Relaxed structures from a DFT study of a vacancy of Ge in Ge (Fd-3m); at the measured lattice

They can include metastable forms, forms that only their symmetry keeps from distorting, and reference structures, such as a clean host or a free molecule. Many lattices were held, and may come from another functional. Learned potentials proposed many of the starting structures, and made any amorphous part.

A supercell with the defect (215 Ge atoms, charge -3, net moment 1 μB), relaxed in HSE06:
215
Lattice="-16.9712 0.0001 0 -0.0001 16.9732 0 0 0 -16.9735" pbc="T T T"
Ge -16.262 0.703 -16.263
Ge -10.603 0.699 -16.26
Ge -4.954 0.702 -16.265
Ge -13.431 3.544 -16.265
Ge -7.783 3.546 -16.261
Ge -2.118 3.536 -16.265
Ge -16.254 6.375 -16.264
Ge -10.602 6.41 -16.268
Ge -4.967 6.376 -16.253
Ge -2.136 9.196 -16.261
Ge -16.253 12.013 -16.257
Ge -5.008 12.006 -16.272
Ge -7.782 14.822 -16.272
Ge -2.132 14.84 -16.265
Ge -13.383 9.189 -16.248
Ge -13.415 14.834 -16.246
Ge -8.054 9.433 -15.967
Ge -10.338 11.829 -15.945
Ge -12.015 2.127 -14.851
Ge -6.367 2.123 -14.853
Ge -0.705 2.121 -14.85
Ge -9.188 4.982 -14.854
Ge -3.538 4.956 -14.861
Ge -6.432 7.833 -14.936
Ge -0.705 7.79 -14.853
Ge -3.569 10.609 -14.855
Ge -11.964 13.39 -14.889
Ge -0.707 13.431 -14.851
Ge -9.195 16.243 -14.851
Ge -14.842 16.26 -14.853
Ge -14.83 4.972 -14.845
Ge -11.918 7.867 -14.784
Ge -14.813 10.614 -14.849
Ge -6.443 13.369 -14.813
Ge -3.552 16.25 -14.848
Ge -10.296 9.499 -13.75
Ge -8.069 11.835 -13.699
Ge -13.393 6.405 -13.462
Ge -5.002 9.179 -13.459
Ge -4.986 14.819 -13.455
Ge -13.438 0.713 -13.435
Ge -7.786 0.7 -13.442
Ge -2.129 0.7 -13.441
Ge -16.259 3.548 -13.444
Ge -4.953 3.541 -13.437
Ge -10.6 3.551 -13.444
Ge -7.773 6.409 -13.44
Ge -2.129 6.373 -13.44
Ge -16.249 9.201 -13.443
Ge -13.392 12.023 -13.423
Ge -2.135 12.013 -13.444
Ge -16.262 14.846 -13.435
Ge -10.628 14.839 -13.426
Ge -9.262 7.865 -12.129
Ge -11.926 10.535 -12.123
Ge -6.477 10.636 -12.14
Ge -9.172 13.385 -12.09
Ge -14.851 2.132 -12.024
Ge -9.192 2.127 -12.028
Ge -3.538 2.12 -12.027
Ge -12.015 4.97 -12.028
Ge -6.377 4.964 -12.037
Ge -0.706 4.961 -12.028
Ge -14.826 7.789 -12.03
Ge -3.555 7.795 -12.038
Ge -0.704 10.61 -12.03
Ge -14.838 13.427 -12.033
Ge -3.554 13.43 -12.032
Ge -12.022 16.273 -12.023
Ge -6.37 16.254 -12.03
Ge -0.711 16.262 -12.026
Ge -10.581 6.403 -10.651
Ge -7.799 9.184 -10.66
Ge -10.626 12.017 -10.652
Ge -5.01 12 -10.668
Ge -16.266 0.707 -10.61
Ge -10.609 0.713 -10.606
Ge -4.956 0.701 -10.614
Ge -13.428 3.547 -10.615
Ge -7.779 3.543 -10.612
Ge -2.123 3.539 -10.614
Ge -16.255 6.377 -10.618
Ge -4.957 6.369 -10.615
Ge -13.398 9.225 -10.647
Ge -2.129 9.195 -10.617
Ge -16.26 12.023 -10.61
Ge -13.436 14.849 -10.609
Ge -7.8 14.826 -10.638
Ge -2.131 14.843 -10.614
Ge -12.019 2.133 -9.191
Ge -6.369 2.12 -9.199
Ge -0.707 2.124 -9.197
Ge -14.844 4.961 -9.198
Ge -9.199 4.971 -9.213
Ge -3.538 4.956 -9.2
Ge -12.014 7.788 -9.219
Ge -6.378 7.795 -9.215
Ge -0.704 7.786 -9.2
Ge -14.833 10.603 -9.211
Ge -9.196 10.612 -9.231
Ge -3.564 10.611 -9.224
Ge -12.012 13.427 -9.206
Ge -6.376 13.427 -9.215
Ge -0.711 13.433 -9.198
Ge -14.849 16.266 -9.195
Ge -9.193 16.256 -9.207
Ge -3.541 16.261 -9.198
Ge -13.433 0.707 -7.778
Ge -7.782 0.699 -7.783
Ge -2.124 0.704 -7.782
Ge -16.26 3.54 -7.782
Ge -10.6 3.55 -7.783
Ge -4.953 3.537 -7.782
Ge -13.423 6.378 -7.788
Ge -7.781 6.373 -7.789
Ge -2.121 6.369 -7.782
Ge -16.256 9.202 -7.786
Ge -10.601 9.2 -7.795
Ge -4.96 9.195 -7.787
Ge -13.433 12.022 -7.783
Ge -7.79 12.012 -7.791
Ge -2.136 12.019 -7.789
Ge -16.266 14.849 -7.778
Ge -10.609 14.845 -7.781
Ge -4.96 14.838 -7.788
Ge -14.847 2.125 -6.364
Ge -9.195 2.121 -6.368
Ge -3.538 2.12 -6.366
Ge -12.015 4.963 -6.365
Ge -6.367 4.957 -6.37
Ge -0.704 4.954 -6.366
Ge -14.841 7.786 -6.366
Ge -9.191 7.79 -6.367
Ge -3.538 7.784 -6.368
Ge -12.012 10.61 -6.366
Ge -6.371 10.608 -6.364
Ge -0.707 10.605 -6.366
Ge -14.846 13.433 -6.362
Ge -9.193 13.43 -6.364
Ge -3.546 13.428 -6.363
Ge -12.019 16.262 -6.361
Ge -6.371 16.253 -6.366
Ge -0.709 16.263 -6.364
Ge -4.954 0.698 -4.952
Ge -7.779 3.537 -4.952
Ge -16.262 0.705 -4.948
Ge -10.603 0.701 -4.944
Ge -13.43 3.541 -4.949
Ge -2.121 3.536 -4.95
Ge -16.259 6.37 -4.95
Ge -10.603 6.376 -4.94
Ge -4.956 6.372 -4.949
Ge -13.424 9.196 -4.939
Ge -7.784 9.197 -4.935
Ge -2.126 9.198 -4.946
Ge -16.255 12.019 -4.937
Ge -10.6 12.014 -4.935
Ge -4.96 12.018 -4.937
Ge -13.43 14.843 -4.94
Ge -7.782 14.839 -4.937
Ge -2.126 14.843 -4.949
Ge -12.017 2.122 -3.533
Ge -6.366 2.118 -3.538
Ge -0.705 2.121 -3.533
Ge -14.843 4.957 -3.532
Ge -9.184 4.96 -3.529
Ge -3.536 4.953 -3.536
Ge -12.002 7.798 -3.51
Ge -6.363 7.78 -3.522
Ge -0.703 7.784 -3.534
Ge -14.82 10.614 -3.507
Ge -9.189 10.61 -3.501
Ge -3.549 10.595 -3.521
Ge -12.013 13.432 -3.517
Ge -6.385 13.416 -3.51
Ge -0.709 13.43 -3.529
Ge -14.847 16.262 -3.532
Ge -9.199 16.251 -3.52
Ge -3.541 16.256 -3.531
Ge -13.429 0.703 -2.116
Ge -7.78 0.702 -2.118
Ge -2.121 0.7 -2.119
Ge -16.26 3.538 -2.119
Ge -10.606 3.541 -2.117
Ge -4.952 3.532 -2.12
Ge -13.428 6.371 -2.113
Ge -7.791 6.383 -2.095
Ge -2.123 6.371 -2.117
Ge -16.256 9.195 -2.111
Ge -10.585 9.188 -2.061
Ge -4.983 9.212 -2.087
Ge -13.378 12.001 -2.061
Ge -7.778 12.008 -2.057
Ge -2.133 12.018 -2.113
Ge -16.257 14.84 -2.113
Ge -10.589 14.821 -2.087
Ge -4.959 14.841 -2.114
Ge -14.845 2.122 -0.704
Ge -9.191 2.122 -0.703
Ge -3.534 2.119 -0.705
Ge -12.005 4.966 -0.695
Ge -6.36 4.954 -0.711
Ge -0.702 4.957 -0.705
Ge -14.828 7.797 -0.692
Ge -3.548 7.779 -0.708
Ge -0.707 10.608 -0.7
Ge -14.831 13.431 -0.697
Ge -3.558 13.417 -0.691
Ge -12.017 16.255 -0.704
Ge -6.374 16.258 -0.698
Ge -0.707 16.256 -0.702
Ge -9.108 7.845 -0.626
Ge -6.458 10.512 -0.613
Ge -11.902 10.65 -0.588
Ge -9.249 13.364 -0.623
